Relaxed crystal structures

LiSi2BO6 (C2), relaxed in r2SCAN:
{"group": "I2", "cell": {"a": 4.527, "b": 6.964, "c": 13.627, "beta": 90.3}, "sites": [["Li", "4c", 0.0082, 0.5, 0.3301], ["B", "4c", 0.4769, 0.2928, 0.3298], ["Si", "2a", 0, 0.0073, 0], ["Si", "4c", -0.0269, 0.0572, 0.3275], ["Si", "2b", 0, 0.7883, 0.5], ["O", "4c", 0.2571, 0.1444, 0.0488], ["O", "4c", 0.6434, 0.4145, 0.0859], ["O", "4c", 0.2131, 0.2059, 0.3712], ["O", "4c", 0.6794, 0.1587, 0.2809], ["O", "4c", 0.6446, 0.3934, 0.4089], ["O", "4c", 0.3693, 0.4351, 0.2583]]}

LiSi2BO6 (P1), relaxed in r2SCAN:
{"group": "P1", "cell": {"a": 4.682, "b": 6.367, "c": 7.982, "alpha": 66.48, "beta": 77.93, "gamma": 90.19}, "sites": [["Li", "1a", 0.667, 0.167, 0.667], ["Li", "1a", 0.2585, 0.7904, 0.3954], ["B", "1a", 0.7897, 0.0572, 0.3556], ["B", "1a", 0.138, 0.3976, 0.6851], ["Si", "1a", -0.0317, 0.0026, 0.0251], ["Si", "1a", 0.2929, 0.2899, 0.3658], ["Si", "1a", 0.6453, 0.6428, 0.6728], ["Si", "1a", 0.4759, 0.7224, 0.0228], ["O", "1a", 0.2809, 0.9106, 0.0737], ["O", "1a", 0.3372, 0.4624, 0.1459], ["O", "1a", 0.7845, 0.7623, 0.0683], ["O", "1a", 0.5186, 0.7874, 0.7999], ["O", "1a", 0.5991, 0.2043, 0.4223], ["O", "1a", 0.6532, 0.8148, 0.4563], ["O", "1a", 0.0751, 0.0662, 0.4075], ["O", "1a", 0.8257, 0.1261, 0.1571], ["O", "1a", 0.9658, 0.5764, 0.7102], ["O", "1a", -0.0074, 0.1647, 0.8045], ["O", "1a", 0.4332, 0.4133, 0.7209], ["O", "1a", 0.1632, 0.4376, 0.4852]]}

LiSi2BO6 (P1), relaxed in PBEsol:
{"group": "P1", "cell": {"a": 4.502, "b": 4.705, "c": 11.52, "alpha": 85.72, "beta": 89.75, "gamma": 118.81}, "sites": [["Li", "1a", 0, 0, 0.5], ["Li", "1a", 0.6493, 0.3451, 0.8254], ["B", "1a", 0.3609, 0.6871, 0.4308], ["B", "1a", -0.0078, 0.0175, 0.7546], ["Si", "1a", -0.0255, 0.0122, 0.9952], ["Si", "1a", 0.6871, 0.3536, 0.353], ["Si", "1a", 0.3288, 0.6869, 0.6761], ["Si", "1a", 0.6348, 0.3436, 0.0929], ["O", "1a", 0.2421, 0.0632, 0.0955], ["O", "1a", 0.8483, 0.2859, 0.9886], ["O", "1a", 0.7965, 0.3504, 0.2165], ["O", "1a", 0.6377, 0.674, 0.0385], ["O", "1a", 0.0083, 0.4154, 0.4336], ["O", "1a", 0.5863, 0.6406, 0.354], ["O", "1a", 0.4936, 0.6971, 0.5497], ["O", "1a", 0.3659, 0.0004, 0.3996], ["O", "1a", 0.6332, 0.7599, 0.768], ["O", "1a", 0.1874, 0.9514, 0.6687], ["O", "1a", 0.1488, 0.0287, 0.8692], ["O", "1a", 0.0043, 0.3327, 0.7228]]}

LiSi2BO6 (P1), relaxed in r2SCAN:
{"group": "P1", "cell": {"a": 4.757, "b": 4.672, "c": 10.2, "alpha": 75.16, "beta": 75.17, "gamma": 84.71}, "sites": [["Li", "1a", 0.5, 0.5, 0], ["Li", "1a", 0.8217, 0.8387, 0.3268], ["B", "1a", 0.9225, 0.4295, 0.1691], ["B", "1a", 0.5933, 0.0989, 0.8466], ["Si", "1a", 0.0153, 0.0132, 0.0081], ["Si", "1a", 0.3385, 0.3554, 0.3268], ["Si", "1a", 0.6502, 0.669, 0.6909], ["Si", "1a", 0.2361, 0.7546, 0.5149], ["O", "1a", 0.9908, 0.1269, 0.1523], ["O", "1a", 0.6014, 0.4896, 0.1951], ["O", "1a", 0.0215, 0.4534, 0.2946], ["O", "1a", 0.0693, 0.6515, 0.049], ["O", "1a", 0.3442, 0.4506, 0.468], ["O", "1a", 0.8877, 0.8108, 0.5407], ["O", "1a", 0.3408, 0.7664, 0.6493], ["O", "1a", 0.3915, 0.9957, 0.3716], ["O", "1a", 0.6569, 0.7973, 0.8224], ["O", "1a", 0.2825, 0.1606, 0.8865], ["O", "1a", 0.7087, 0.1157, 0.967], ["O", "1a", 0.7216, 0.3207, 0.7221]]}
